Relaxed surfaces of BiGeAsO6 (P312)

Miller indices refer to the conventional cell with roughly a = 4.9 Å, c = 5.0 Å. A slab's termination, or an adsorbate's site, needn't be the most stable one. Unless it was free, the lattice is the bulk crystal's, which may come from another functional.

A (11-22) slab (6 As, 6 Bi, 6 Ge and 36 O atoms), relaxed in r2SCAN:
54
Lattice="7.0541 0 0 0 8.5618 0 0 0 23.8687" pbc="T T F"
O 4.137 8.536 6.989
O 2.121 6.094 7.365
O 4.855 2.487 7.509
O 2.036 2.593 7.536
O 4.843 6.108 7.469
Bi 0.038 8.534 7.744
Ge 3.335 1.445 7.801
As 3.399 7.116 7.764
O 2.115 0.007 8.227
Bi 1.793 4.226 8.947
O 6.438 4.219 8.866
O 6.693 1.53 9.163
As 5.275 2.833 9.19
Ge 5.298 5.694 9.196
O 6.713 7.033 9.217
O 3.907 1.571 9.528
O 4.114 4.234 9.512
O 3.818 6.979 9.471
O 1.129 8.531 10.847
O 1.409 2.673 10.941
O 5.669 2.695 10.969
O 5.657 5.921 11.036
O 1.302 5.962 10.987
Ge 7.041 1.43 11.067
As 7.014 7.153 11.126
Bi 3.46 8.558 11.189
O 5.849 8.539 11.327
O 2.811 4.258 12.541
As 1.646 2.872 12.743
Bi 5.199 4.277 12.679
O 3.003 1.641 12.833
Ge 1.619 5.711 12.801
O 0.303 1.681 12.882
O 0.197 6.954 12.928
O 2.991 6.976 12.9
O 0.477 4.251 13.022
O 4.753 5.852 14.341
O 4.841 2.698 14.397
O 4.546 8.515 14.357
Ge 3.362 1.413 14.673
O 1.947 2.752 14.652
O 1.966 5.81 14.705
As 3.385 7.114 14.679
Bi 6.867 8.507 14.921
O 2.222 8.5 15.003
O 6.545 4.287 15.642
As 5.261 2.835 16.105
Bi 1.567 4.253 16.125
Ge 5.325 5.726 16.068
O 6.624 6.874 16.332
O 3.817 1.827 16.4
O 3.804 6.768 16.36
O 6.539 1.813 16.503
O 4.523 4.256 16.88

A (10-11) slab (4 As, 4 Bi, 4 Ge and 24 O atoms), relaxed in r2SCAN with the first 15 atoms held:
36
Lattice="4.9432 0 0 2.4716 6.607 0 0 0 26.3793" pbc="T T F"
Ge 2.472 4.825 11.003
O 1.508 3.225 11.285
Bi 2.472 1.059 11.547
O 5.849 5.479 11.833
As 4.943 3.901 12.09
O 4.341 2.208 12.481
O 3.435 4.803 12.628
O 1.566 1.127 13.751
O 5.546 3.787 13.823
Ge 4.943 2.051 14.264
O 3.98 0.451 14.546
Bi 2.472 4.893 14.807
O 3.377 2.705 15.094
As 2.472 1.127 15.351
O 4.341 6.042 15.741
O 3.973 0.185 7.337
O 2.973 2.751 7.468
Ge 2.533 1.118 7.998
O 3.987 6.139 7.996
Bi 4.716 3.722 8.278
O 0.843 1.722 8.662
As 4.938 0.053 8.815
O 1.897 4.989 9.238
O 3.449 0.989 9.575
O 4.044 3.879 10.459
O 3.129 6.546 10.573
O 0.923 2.03 15.964
O 6.463 4.873 16.847
O 3.083 1.004 17.095
Ge 4.935 5.856 17.54
O 4.021 4.164 17.659
Bi 5.016 2.177 18.011
As 2.372 4.804 18.386
O 3.363 6.325 18.414
O 2.004 3.247 18.98
O 5.946 5.71 19.066

A (0001) slab (6 As, 6 Bi, 6 Ge and 36 O atoms), relaxed in r2SCAN:
54
Lattice="4.9432 0 0 0 8.5618 0 0 0 29.5574" pbc="T T F"
Bi 4.935 8.552 7.622
O 1.811 0.008 8.659
O 3.981 1.533 8.682
O 1.539 2.558 8.683
O 4.343 4.337 8.748
O 1.472 5.954 8.704
O 4.024 7.012 8.701
Ge 0.025 2.91 9.694
As 0.045 5.651 9.727
As 2.413 1.478 9.776
Ge 2.431 7.082 9.773
O 3.033 0.042 10.704
O 3.389 2.639 10.736
O 0.926 1.596 10.807
O 0.641 4.304 10.837
O 3.464 5.906 10.764
O 0.892 6.932 10.83
Bi 2.484 4.289 12.251
Bi 4.937 8.552 12.273
O 1.862 0.028 13.703
O 3.968 1.624 13.728
O 1.559 2.659 13.745
O 4.045 6.914 13.741
O 4.346 4.319 13.783
O 1.52 5.862 13.758
As 2.466 1.428 14.759
Ge 4.937 2.853 14.789
As 0.006 5.709 14.798
Ge 2.477 7.134 14.769
O 3.068 0.038 15.775
O 0.951 1.581 15.799
O 3.37 2.633 15.816
O 3.447 5.905 15.829
O 0.913 6.94 15.813
O 0.609 4.309 15.855
Bi 4.931 0.008 17.306
Bi 2.477 4.271 17.284
O 1.831 0.023 18.72
O 1.58 2.651 18.727
O 3.951 1.625 18.794
O 1.545 5.877 18.75
O 4.026 6.92 18.822
O 4.381 4.323 18.854
As 2.426 1.37 19.83
Ge 0.041 2.801 19.785
As 0.059 5.759 19.782
Ge 2.446 7.191 19.863
O 3.072 0.056 20.809
O 0.999 1.673 20.853
O 3.391 2.731 20.857
O 0.661 4.289 20.898
O 3.434 5.814 20.875
O 0.933 6.839 20.874
Bi 2.48 4.271 21.935

A (2-1-12) slab (6 As, 6 Bi, 6 Ge and 36 O atoms), relaxed in r2SCAN:
54
Lattice="7.0541 0 0 0 8.5618 0 0 0 25.5876" pbc="T T F"
O 6.946 8.541 7.421
O 1.886 1.649 8.233
O 1.794 6.899 8.155
Bi 3.26 0.044 8.474
Ge 0.161 1.341 8.619
As 0.161 7.239 8.622
O 5.458 6.895 8.65
O 5.351 1.606 8.786
O 4.963 4.223 8.952
O 0.117 2.775 9.792
O 0.183 5.851 9.829
O 0.414 8.522 9.833
Ge 5.354 5.66 10.032
As 5.335 2.886 10.057
Bi 1.902 4.281 10.17
O 3.554 2.653 10.508
O 3.516 5.94 10.505
O 3.363 8.546 10.759
O 5.658 4.256 11.242
O 5.483 1.68 11.53
O 5.42 6.945 11.524
Ge 3.668 1.456 11.931
As 3.659 7.105 11.899
Bi 0.015 0.012 12.1
O 1.822 1.606 12.332
O 1.869 6.996 12.261
O 1.593 4.252 12.463
O 3.982 8.533 13.124
O 3.706 2.715 13.327
O 3.753 5.887 13.256
Bi 5.559 4.293 13.487
As 1.916 2.824 13.689
Ge 1.907 5.737 13.657
O 0.154 2.664 14.064
O 0.092 5.96 14.057
O 6.971 8.537 14.346
O 2.212 4.265 14.828
O 2.059 1.659 15.083
O 2.021 6.934 15.08
Bi 3.672 0 15.418
As 0.24 7.167 15.531
Ge 0.22 1.379 15.556
O 5.391 1.57 15.758
O 5.16 4.241 15.754
O 5.457 7.055 15.796
O 0.612 8.504 16.635
O 0.223 5.887 16.802
O 0.117 2.614 16.937
As 5.414 2.958 16.966
Ge 5.413 5.622 16.969
Bi 2.315 4.325 17.114
O 3.781 2.618 17.433
O 3.689 5.93 17.355
O 5.682 4.26 18.167
